Relaxed structures: amorphous Al32Si30B22Ba16 oxide

A learned potential made each cell by melting and quenching, and DFT then relaxed it at 0 K.

A cell of the glass, with its volume free (Al13B9Ba6O63Si12), relaxed in r2SCAN+rVV10:
103
Lattice="11.545 0 0 0 11.545 0 0 0 11.545" pbc="T T T"
Al 8.112 3.197 0.011
Si 5.212 4.069 0.028
O 2.203 0.862 0.283
O 0.797 10.219 0.253
Ba 6.845 11.222 0.316
B 0.911 8.856 0.441
O 7.234 6.587 0.613
Al 3.457 1.965 0.758
O 6.525 3.479 0.754
O 4.376 4.857 1.223
O 9.263 3.04 1.283
Si 1.56 11.282 1.28
B 3.04 4.655 1.481
O 11.012 4.724 1.559
O 1.54 8.396 1.601
O 4.726 1.308 1.699
O 2.594 3.29 1.657
O 2.043 5.5 1.683
B 10.422 3.461 1.784
O 2.795 10.397 1.908
B 2.702 9.042 2.041
Al 7.587 7.016 2.236
Al 1.022 4.081 2.325
O 0.602 0.277 2.378
O 8.962 8.118 2.45
O 11.38 2.708 2.463
O 3.687 8.293 2.547
O 5.527 10.267 2.548
O 7.052 1.058 2.942
Al 5.365 0.388 3.037
O 6.188 7.714 2.958
O 7.967 5.527 3.151
Si 5.101 8.842 3.207
Ba 5.995 3.494 3.276
Ba 0.019 6.939 3.418
O 8.308 10.514 3.538
Al 11.442 1.25 3.665
O 9.69 1.207 3.751
Si 9.012 9.086 3.776
Si 8.259 0.556 3.983
O 1.189 4.583 4.008
O 10.58 9.274 4.158
O 4.718 1.005 4.504
B 8.265 5.594 4.464
O 4.728 9.071 4.749
O 1.009 2.334 4.777
O 0.364 0.077 5.013
B 1.193 3.668 5.017
O 9.484 5.464 5.015
O 8.296 8.277 4.952
O 7.123 5.909 5.345
O 7.722 0.828 5.477
Al 11.256 10.128 5.549
O 7.16 3.616 5.625
O 0.989 8.927 6.018
Si 4.496 0.865 6.11
B 6.574 4.768 6.108
Al 7.334 7.541 6.124
Al 1.279 1.001 6.256
O 1.397 4.13 6.314
O 11.301 6.932 6.338
Si 4.81 9.279 6.358
O 3.019 1.433 6.474
Al 7.216 2.085 6.554
O 4.839 10.897 6.609
Al 10.006 5.82 6.653
B 0.519 7.908 6.811
O 10.045 10.226 6.802
O 5.506 1.848 6.927
O 6.114 8.463 6.854
O 5.62 4.986 6.958
O 3.492 8.765 7.095
O 0.231 2.015 7.311
O 8.595 6.841 7.285
O 1.362 11.138 7.402
Si 0.457 3.592 7.585
O 10.651 4.533 7.609
Al 2.068 9.578 7.624
O 8.092 2.432 7.992
Ba 3.905 3.628 8.141
O 0.929 8.112 8.151
Si 9.569 10.317 8.316
O 8.416 9.173 8.611
Si 8.602 7.576 8.768
O 9.03 0.175 8.893
O 1.301 3.782 8.949
Si 8.796 1.77 9.258
O 10.792 9.952 9.341
O 10.062 7.208 9.36
O 2.604 9.907 9.409
Al 11.386 8.35 9.541
Ba 0.578 0.753 9.603
O 7.375 6.979 9.593
O 10.129 2.452 9.848
B 3.723 10.183 9.947
Ba 10.999 4.888 10.408
O 5.702 5.141 10.457
O 4.782 10.5 10.52
O 7.777 1.763 10.58
O 8.317 4.701 10.637
Si 7.182 5.862 10.745
O 4.194 2.945 10.987
O 0.473 7.953 11.096

A cell of the glass, with its volume free (Al12B8Ba7O61Si12), relaxed in r2SCAN+rVV10:
100
Lattice="11.2426 0 0 0 11.2426 0 0 0 11.2426" pbc="T T T"
Ba 8.064 8.059 0.197
B 3.677 9.243 0.242
Al 5.059 0.463 0.602
Al 9.617 2.318 0.601
O 9.546 4.263 0.607
O 4.4 4.38 0.57
O 0.836 5.523 0.612
O 3.289 7.942 0.721
O 3.957 1.768 0.95
O 0.079 2.356 1.02
O 4.294 10.137 1.046
Ba 0.479 11.126 0.988
O 7.106 5.262 1.074
O 9.328 0.604 1.183
Si 3.893 3.241 1.636
Si 8.273 4.351 1.625
O 6.405 0.363 1.667
B 0.92 6.282 1.695
O 8.111 2.739 1.777
B 2.995 7.575 1.996
Al 7.927 0.972 2.137
O 2.418 3.583 2.151
O 11.024 6.905 2.216
O 2.141 6.56 2.283
Al 0.88 2.875 2.484
B 10.883 8.17 2.713
O 7.311 8.422 2.708
O 9.677 8.747 2.817
O 4.922 3.328 2.938
O 0.784 8.982 2.886
O 8.658 5.021 3.043
O 3.396 8.328 3.089
O 1.257 1.287 3.233
O 11.063 3.862 3.489
B 8.407 8.522 3.499
Ba 5.564 10.134 3.723
O 8.135 0.585 3.818
Si 2.086 8.939 3.878
Si 9.656 4.267 4.109
O 2.563 10.427 4.156
O 3.706 1.409 4.25
Si 2.228 0.776 4.397
Si 4.56 2.799 4.438
O 8.766 3.05 4.69
O 8.389 8.417 4.841
Si 8.878 1.435 4.977
Ba 6.898 6.34 5.15
O 10.43 1.138 5.164
O 5.85 2.285 5.22
O 9.645 5.487 5.209
O 1.727 8.092 5.182
O 3.736 3.926 5.251
O 0.905 5.953 5.789
B 1.891 6.862 5.756
O 1.768 0.892 5.935
O 5.383 8.443 5.866
O 3.11 6.555 6.339
O 8.088 1.113 6.364
Si 10.665 5.713 6.444
Al 0.129 0.939 6.578
Al 6.742 2.173 6.689
Al 3.342 4.727 6.718
Al 4.051 8.177 6.921
Ba 8.063 9.631 7.114
O 7.072 3.816 7.152
O 10.722 4.275 7.172
O 10.678 10.74 7.306
O 10.224 6.926 7.371
O 2.962 9.451 7.461
O 2.077 4.089 7.738
O 5.842 1.285 7.94
O 4.627 4.615 7.866
O 0.478 1.993 7.96
O 6.672 6.205 8.09
Si 0.576 3.59 8.155
Si 6.213 4.612 8.244
Ba 3.217 0.798 8.264
O 4.394 7.479 8.494
Si 10.761 10.438 8.882
Al 10.721 7.445 8.972
Al 2.175 9.055 8.978
Si 5.897 7.323 9.073
O 1.234 7.591 9.078
O 7.662 0.435 9.238
B 6.314 0.814 9.154
O 6.827 8.606 9.184
O 9.994 9.038 9.181
O 1.057 10.416 9.395
O 0.353 4.148 9.651
O 6.361 4.08 9.748
O 9.987 0.299 9.77
B 8.801 1.034 9.759
Ba 2.838 5.674 10.017
O 5.408 0.581 10.127
O 9.989 6.528 10.248
O 3.299 9.525 10.236
O 8.835 2.26 10.271
O 5.67 6.63 10.542
Al 10.71 5.075 10.833
Al 5.888 4.987 11.137

A cell of the glass, with its volume free (Al13B9Ba6O63Si12), relaxed in r2SCAN+rVV10:
103
Lattice="11.3159 0 0 0 11.3159 0 0 0 11.3159" pbc="T T T"
O 9.529 7.963 0.107
O 5.681 2.887 0.159
O 4.053 10.147 0.547
O 6.79 8.276 0.564
Al 4.154 2.104 0.693
O 0.466 8.865 0.699
O 2.953 3.374 0.809
Ba 5.905 5.67 0.79
Si 0.858 10.485 0.812
O 8.974 3.825 1.045
O 8.302 9.969 1.33
O 10.716 10.968 1.314
Al 9.948 9.276 1.374
B 7.178 9.235 1.484
O 1.946 10.92 1.948
Si 3.568 10.879 1.94
O 4.213 1.041 2.104
B 8.91 3.65 2.381
Ba 0.881 4.815 2.444
O 6.487 9.486 2.657
O 5.376 4.768 3.122
O 5.063 7.347 3.061
O 10.023 8.815 3.067
O 3.941 9.833 3.123
O 8.058 2.865 3.158
O 9.738 4.226 3.347
Si 5.247 8.908 3.498
Ba 9.001 0.057 3.613
O 3.012 5.849 3.697
O 0.787 7.304 3.75
Si 4.618 5.957 3.851
Si 10.934 8.296 4.302
B 8.874 3.461 4.372
Ba 5.717 2.671 4.549
Al 1.881 6.532 4.862
O 6.838 0.147 4.972
O 9.537 2.389 5.025
O 0.364 9.562 5.043
O 5.263 9.038 5.077
O 8.043 4.218 5.285
O 1.063 5.11 5.345
O 3.535 1.512 5.372
O 4.963 6.07 5.466
O 10.09 7.601 5.473
Ba 2.923 10.337 5.684
O 10.658 0.43 5.998
O 2.745 7.342 6.131
B 6.796 0.32 6.28
Si 10.431 1.959 6.323
O 0.448 2.858 6.371
B 8.663 4.68 6.431
O 10.013 4.775 6.422
O 7.507 8.015 6.475
Si 0.288 4.475 6.581
Al 6.111 8.91 6.605
Al 11.14 10.189 6.602
B 3.679 1.859 6.651
Si 4.16 6.773 6.705
O 7.248 1.461 6.896
Al 9.145 8.014 6.871
O 3.873 3.227 6.967
O 6.116 10.659 7.161
O 9.669 9.63 7.392
O 4.836 8.032 7.482
O 3.836 0.919 7.647
O 7.971 4.991 7.595
O 1.207 10.074 7.69
O 9.708 2.263 7.847
O 3.935 5.671 7.903
O 0.771 4.917 8.032
O 9.589 6.995 8.239
Si 4.036 4.097 8.32
Al 5.138 0.152 8.465
Al 8.051 1.475 8.469
O 0.353 1.127 8.604
Si 8.631 5.867 8.825
O 8.926 0.105 8.934
B 9.212 10.055 8.867
B 10.646 1.884 8.965
O 5.502 3.81 8.996
Al 0.679 10.855 9.165
O 6.279 1.233 9.278
O 8.18 9.195 9.295
O 2.969 3.735 9.47
Al 0.221 5.482 9.555
O 10.575 9.819 9.629
O 4.503 10.264 9.558
Ba 3.15 7.962 9.733
O 7.838 2.937 9.794
O 9.748 4.994 9.77
O 0.667 7.146 9.773
O 7.561 6.431 9.916
Si 6.206 2.718 9.962
O 10.427 2.372 10.192
Al 10.97 8.315 10.47
Al 7.97 8.072 10.553
O 3.985 0.949 10.712
Al 9.27 3.521 10.68
O 1.53 10.782 10.678
B 4.143 10.923 10.71
Si 2.636 4.436 10.913
O 1.023 4.731 10.965
O 3.528 5.774 11.092

A cell of the glass, with its volume free (Al13B9Ba6O63Si12), relaxed in r2SCAN+rVV10:
103
Lattice="11.2718 0 0 0 11.2718 0 0 0 11.2718" pbc="T T T"
O 7.065 4.986 0.008
B 8.309 1.876 0.066
O 2.251 8.734 0.242
O 6.753 9.421 0.154
O 8.134 0.427 0.314
Si 6.114 3.745 0.251
B 2.332 3.914 0.487
O 5.582 7.153 0.701
O 10.465 9.743 0.716
Ba 1.018 0.667 0.775
O 7.057 2.482 0.751
O 9.436 2.306 0.993
Ba 9.581 5.109 1.35
O 5.382 3.788 1.7
O 2.585 4.025 1.822
B 4.751 7.262 1.784
Si 2.604 8.784 1.799
O 4.211 8.522 2.061
B 9.268 1.744 2.241
O 2.428 10.299 2.326
O 10.31 7.555 2.361
Al 10.186 9.27 2.351
Al 4.071 4.576 2.542
Al 6.811 2.798 2.621
O 4.389 6.247 2.564
O 1.667 7.786 2.699
O 10.453 1.283 2.813
O 8.118 1.605 2.929
O 7.694 4.262 3.121
O 0.359 5.405 3.088
Si 0.316 6.98 3.24
O 9.008 10.264 3.277
O 0.128 10.242 3.375
Ba 6.235 10.589 3.381
O 5.625 2.03 3.699
Si 10.185 0.007 3.844
Al 1.894 10.433 4.015
O 4.081 3.858 4.122
O 1.932 0.925 4.365
B 4.609 2.63 4.396
O 7.289 6.542 4.412
Ba 1.327 3.501 4.531
Si 7.705 4.955 4.58
O 11.223 7.5 4.741
O 3.735 10.796 4.668
B 3.236 0.78 4.84
O 6.395 8.67 5.054
O 9.189 4.881 5.237
B 6.543 7.352 5.248
O 10.282 0.56 5.304
O 3.9 1.88 5.342
O 1.677 9.354 5.376
O 6.675 4.258 5.588
Si 0.466 8.441 5.962
O 0.158 4.694 6.478
O 6.006 6.833 6.46
Ba 4.001 8.94 6.615
O 10.526 9.367 6.575
Si 9.821 4.758 6.745
O 2.8 5.162 6.829
Al 6.068 5.15 6.921
Al 10.616 11.158 6.875
O 1.139 7.459 7.045
O 5.788 10.813 7.041
Al 1.246 5.767 7.308
Ba 7.934 9.106 7.416
O 0.972 0.127 7.452
O 9.345 3.434 7.509
O 4.758 4.055 7.456
B 3.371 4.171 7.563
O 9.599 6.176 7.575
O 9.295 0.458 7.834
O 6.911 1.958 7.912
Si 5.953 0.604 8.195
Al 8.706 2.03 8.317
O 2.699 3.377 8.416
O 6.855 4.753 8.474
O 4.708 1.535 8.739
Al 5.812 3.196 8.651
O 2.367 9.459 8.749
Si 1.494 10.82 8.85
O 0.702 5.616 9.039
Al 10.383 6.467 9.141
O 6.682 11.06 9.415
Al 3.201 2.149 9.557
O 2.303 0.657 9.696
O 2.725 6.628 9.703
O 6.996 7.369 9.702
Al 7.599 5.702 9.786
O 10.775 8.02 9.793
O 0.174 10.568 9.825
O 4.689 8.603 9.886
O 8.874 9.764 9.915
O 8.486 2.304 10.035
B 1.764 5.735 9.977
Al 2.963 8.344 9.981
O 9.283 5.716 10.201
O 5.164 3.429 10.275
Si 10.412 9.444 10.398
Si 7.621 10.55 10.619
Si 5.976 8.126 10.718
O 2.592 2.736 11.126
O 1.697 4.964 11.103

A cell of the glass, with its volume free (Al13B9Ba7O64Si12), relaxed in r2SCAN+rVV10:
105
Lattice="11.4807 0 0 0 11.4807 0 0 0 11.4807" pbc="T T T"
O 8.41 2.69 0.273
O 4.749 5.986 0.55
Al 3.811 9.872 0.48
O 2.581 11.095 0.667
Al 0.655 4.928 0.787
O 9.821 0.11 0.856
O 1.593 6.317 1.013
Al 3.261 6.781 1.076
Ba 6.831 8.037 1.309
Al 9.217 1.637 1.449
O 1.275 3.481 1.45
O 10.506 5.319 1.487
B 9.242 5.265 1.619
O 7.998 5.366 1.72
B 2.241 0.141 1.883
O 1.106 0.887 2.006
Ba 6.126 3.326 1.987
O 4.654 9.661 1.98
O 7.795 1.488 2.44
Si 0.6 2.388 2.397
O 10.485 2.392 2.368
O 3.583 7.036 2.737
O 7.691 9.995 2.83
O 2.966 11.401 3.038
Ba 11.464 7.625 3.174
Al 7.24 0.113 3.282
Si 4.385 10.588 3.29
O 5.522 0.201 3.489
O 8.281 7.531 3.674
O 1.157 2.639 3.942
Al 3.238 6.076 4.093
Al 8.568 9.222 4.127
O 1.595 5.371 4.238
O 9.365 5.495 4.21
O 1.668 9.085 4.173
O 10.232 9.592 4.223
O 4.208 4.63 4.351
B 8.287 6.369 4.365
O 6.074 2.786 4.519
O 4.246 9.666 4.639
O 7.99 0.587 4.92
Si 1.095 3.973 4.896
Ba 0.418 11.294 5.014
O 10.997 4.145 5.237
B 10.321 5.308 5.181
O 7.27 6.007 5.194
Si 2.883 8.839 5.158
Si 4.903 3.561 5.331
O 3.343 7.283 5.431
Al 7.355 2.137 5.557
O 7.714 9.804 5.612
O 10.669 6.45 5.865
B 8.243 11.039 5.891
O 3.931 2.488 6.057
O 8.155 3.591 6.055
O 1.914 3.634 6.254
Si 7.265 4.886 6.412
B 2.62 2.41 6.546
O 5.666 4.44 6.52
O 2.601 9.609 6.585
O 6.483 1.474 6.908
B 0 6.61 6.997
O 8.965 11.368 6.962
O 0.689 7.764 7.122
O 2.085 1.409 7.204
Ba 5.329 9.739 7.252
Ba 3.351 5.766 7.592
O 0 10.484 7.622
O 7.738 5.622 7.743
Al 1.256 9.287 7.691
O 0.134 5.624 7.916
Al 9.81 10.425 8.165
Si 6.485 1.633 8.466
O 9.099 8.882 8.558
O 4.026 8.151 8.722
O 6.382 0.084 9.035
O 5.118 2.339 9.076
O 7.732 2.389 9.159
O 5.323 5.805 9.221
Al 7.073 5.944 9.276
O 1.817 9.383 9.378
Al 0.34 6.225 9.548
Ba 1.042 0.637 9.606
O 2.018 6.736 9.678
O 9.77 11.21 9.739
Si 2.823 8.153 9.767
O 9.529 4.246 9.91
Si 9.212 8.085 9.956
O 10.574 7.261 10.089
B 10.795 3.717 10.207
O 7.838 7.217 10.183
O 11.092 2.461 10.318
Si 8.218 3.398 10.345
B 4.983 2.345 10.446
O 7.016 4.541 10.514
O 0.276 4.743 10.537
Si 6.118 11.356 10.638
Al 5.179 4.983 10.719
O 5.04 10.198 10.785
O 4.481 3.418 11.088
O 5.489 1.296 11.213
Si 9.141 10.771 11.159
O 9.2 9.122 11.272
O 7.506 11.02 11.334
O 3.231 8.288 11.41

A cell of the glass, with its volume free (Al13B9Ba6O63Si12), relaxed in r2SCAN+rVV10:
103
Lattice="11.1239 0 0 0 11.1239 0 0 0 11.1239" pbc="T T T"
O 0.458 4.655 0.287
Al 8.079 1.828 0.525
Si 1.218 7.84 0.462
O 7.818 9.268 0.502
O 2.267 2.404 0.631
B 7.64 10.626 0.583
O 9.808 1.445 0.699
O 7.41 5.094 0.744
Si 1.984 0.809 0.755
Al 2.13 4.204 0.789
O 0.3 8.966 1.116
O 3.277 11.093 1.266
O 4.847 4.194 1.412
O 1.868 6.768 1.42
O 6.834 2.622 1.453
Si 6.45 4.159 1.686
O 7.739 0.183 1.777
O 0.836 0.602 1.913
Al 7.48 8.457 2.035
Si 10.521 1.376 2.131
O 5.806 8.19 2.161
O 2.521 4.504 2.524
O 3.427 9.04 2.52
B 3.299 10.433 2.531
O 11.036 2.803 2.648
O 8.124 7.089 2.922
Al 4.346 4.824 3.027
Al 2.04 6.168 2.999
B 8.289 11.01 3.131
O 9.689 0.449 3.165
O 6.265 4.898 3.188
O 3.873 6.555 3.196
Si 4.574 8.064 3.152
O 8.8 4.284 3.263
O 8.364 9.503 3.263
O 0.126 5.727 3.423
Al 10.435 4.125 3.601
Ba 0.565 9.803 3.716
O 2.977 11.039 3.654
Al 7.815 5.556 3.766
O 7.436 0.498 4.06
Ba 2.063 2.142 4.191
B 0.169 6.868 4.22
O 1.508 7.232 4.379
Al 8.599 8.02 4.397
O 4.02 4.169 4.635
O 10.332 7.735 4.59
O 4.977 8.386 4.689
O 5.383 2.019 4.947
O 11.108 3.638 5.137
Si 6.893 1.409 5.233
O 8.214 6.379 5.296
O 7.85 2.616 5.699
Si 4.653 3.22 5.771
O 7.66 8.879 5.793
O 0.727 0.279 5.854
Al 5.966 8.267 6.12
O 9.936 10.062 6.403
O 6.657 0.389 6.487
O 3.312 2.613 6.551
Ba 2.875 7.731 6.647
Si 10.984 4.047 6.678
O 5.78 6.702 6.788
B 11.056 10.877 6.771
O 5.57 3.813 6.919
O 10.545 5.591 6.86
Al 8.903 6.212 6.945
Si 8.659 9.29 7.05
Al 8.15 3.163 7.318
O 5.172 9.203 7.338
O 1.327 3.723 7.358
B 2.312 2.765 7.479
O 9.915 3.128 7.494
O 7.846 4.935 7.675
Al 6.059 5.292 7.702
O 9.026 7.846 7.703
Si 6.975 0.451 8.067
O 3.035 10.324 8.176
O 7.998 10.254 8.208
O 0.178 10.956 8.155
O 7.519 1.926 8.428
O 3.102 6.262 8.436
O 2.267 1.921 8.548
Si 4.574 10.008 8.572
Al 1.795 0.232 8.755
O 5.519 0.212 8.824
O 5.337 5.071 9.298
Si 3.891 5.752 9.715
Ba 10.972 2.671 9.79
O 4.547 9.188 9.966
Ba 10.009 9.415 10.131
Ba 4.857 2.594 10.256
O 1.4 0.291 10.465
O 3.09 4.568 10.501
B 3.689 8.233 10.464
O 0.179 6.943 10.61
O 2.344 8.523 10.597
O 7.573 0.388 10.661
O 8.507 3.325 10.675
O 4.182 6.994 10.75
O 9.453 5.523 10.752
B 10.81 5.693 10.958
B 8.458 4.613 11.099
